Relaxed crystal structures

LiYCu2As2 (P-3m1), relaxed in r2SCAN:
{"group": "P-3m1", "cell": {"a": 4.105, "c": 6.738}, "sites": [["Li", "1a", 0, 0, 0], ["Y", "1b", 0, 0, 0.5], ["Cu", "2d", "1/3", "2/3", 0.1657], ["As", "2d", "1/3", "2/3", 0.7598]]}

YCu5Sn (Pnma), relaxed in r2SCAN:
{"group": "Pnma", "cell": {"a": 8.176, "b": 4.945, "c": 10.519}, "sites": [["Y", "4c", 0.2516, 0.25, 0.5626], ["Cu", "8d", 0.0699, 0.5007, 0.3125], ["Cu", "4c", 0.3173, 0.25, 0.2413], ["Cu", "4c", 0.0588, 0.25, 0.1034], ["Cu", "4c", 0.4178, 0.25, 0.0166], ["Sn", "4c", 0.138, 0.25, 0.8615]]}

Y2Cu6Zn11 (R-3m), relaxed in r2SCAN:
{"group": "R-3m", "cell": {"a": 8.724, "c": 12.655}, "sites": [["Y", "6c", 0, 0, 0.3409], ["Zn", "6c", 0, 0, 0.097], ["Zn", "9d", 0.5, 0, 0.5], ["Cu", "18f", 0.2942, 0, 0], ["Zn", "18h", 0.4982, 0.5018, 0.1515]]}

Lu2YCu (P4/mmm), relaxed in r2SCAN:
{"group": "P4/mmm", "cell": {"a": 3.4, "c": 8.749}, "sites": [["Cu", "1a", 0, 0, 0], ["Lu", "2h", 0.5, 0.5, 0.1888], ["Y", "1b", 0, 0, 0.5]]}

Lu2YCu (P4/mmm), relaxed in PBEsol:
{"group": "P4/mmm", "cell": {"a": 3.357, "c": 8.503}, "sites": [["Cu", "1a", 0, 0, 0], ["Lu", "2h", 0.5, 0.5, 0.1949], ["Y", "1b", 0, 0, 0.5]]}

Lu5YCu4 (P4/mmm), relaxed in r2SCAN:
{"group": "P4/mmm", "cell": {"a": 3.386, "c": 18.716}, "sites": [["Lu", "1c", 0.5, 0.5, 0], ["Cu", "2g", 0, 0, 0.088], ["Lu", "2h", 0.5, 0.5, 0.1783], ["Cu", "2g", 0, 0, 0.2686], ["Lu", "2h", 0.5, 0.5, 0.3558], ["Y", "1b", 0, 0, 0.5]]}

Li2Lu4YCu3 (P4/mmm), relaxed in r2SCAN:
{"group": "P4/mmm", "cell": {"a": 3.42, "c": 18.049}, "sites": [["Cu", "1a", 0, 0, 0], ["Lu", "2h", 0.5, 0.5, 0.0923], ["Cu", "2g", 0, 0, 0.1875], ["Lu", "2h", 0.5, 0.5, 0.2739], ["Li", "2g", 0, 0, 0.3849], ["Y", "1d", 0.5, 0.5, 0.5]]}

Lu7Y2Cu6 (I4/mmm), relaxed in r2SCAN:
{"group": "I4/mmm", "cell": {"a": 3.382, "c": 56.399}, "sites": [["Lu", "2a", 0, 0, 0], ["Cu", "4e", 0, 0, 0.4699], ["Lu", "4e", 0, 0, 0.0593], ["Cu", "4e", 0, 0, 0.4113], ["Lu", "4e", 0, 0, 0.1188], ["Cu", "4e", 0, 0, 0.3513], ["Lu", "4e", 0, 0, 0.1777], ["Y", "4e", 0, 0, 0.2739]]}

Lu5YCu4 (Cm), relaxed in r2SCAN:
{"group": "Cm", "cell": {"a": 13.351, "b": 3.578, "c": 9.559, "beta": 104.79}, "sites": [["Lu", "2a", 0.1322, 0, 0.9972], ["Lu", "2a", 0.8648, 0, 0.0116], ["Y", "2a", 0.4106, 0, 0.3428], ["Lu", "2a", 0.5901, 0, 0.6722], ["Lu", "2a", 0.1496, 0, 0.3839], ["Lu", "2a", 0.8504, 0, 0.6323], ["Cu", "2a", 0.5387, 0, 0.1468], ["Cu", "2a", 0.46, 0, 0.8627], ["Cu", "2a", 0.7404, 0, 0.2269], ["Cu", "2a", 0.2548, 0, 0.7826]]}

Lu5YCu4 (P4/m), relaxed in r2SCAN:
{"group": "P4/m", "cell": {"a": 7.602, "c": 3.769}, "sites": [["Y", "1a", 0, 0, 0], ["Lu", "1c", 0.5, 0.5, 0], ["Lu", "4k", 0.173, 0.6516, 0.5], ["Cu", "4j", 0.3765, 0.8774, 0]]}

Lu5YCu4 (P4mm), relaxed in r2SCAN:
{"group": "P4mm", "cell": {"a": 3.392, "c": 18.654}, "sites": [["Lu", "1a", 0, 0, 0], ["Y", "1b", 0.5, 0.5, 0.1443], ["Cu", "1a", 0, 0, 0.2407], ["Lu", "1b", 0.5, 0.5, 0.3274], ["Cu", "1a", 0, 0, 0.417], ["Lu", "1b", 0.5, 0.5, 0.5056], ["Cu", "1a", 0, 0, 0.594], ["Lu", "1b", 0.5, 0.5, 0.6844], ["Cu", "1a", 0, 0, 0.7744], ["Lu", "1b", 0.5, 0.5, 0.8625]]}
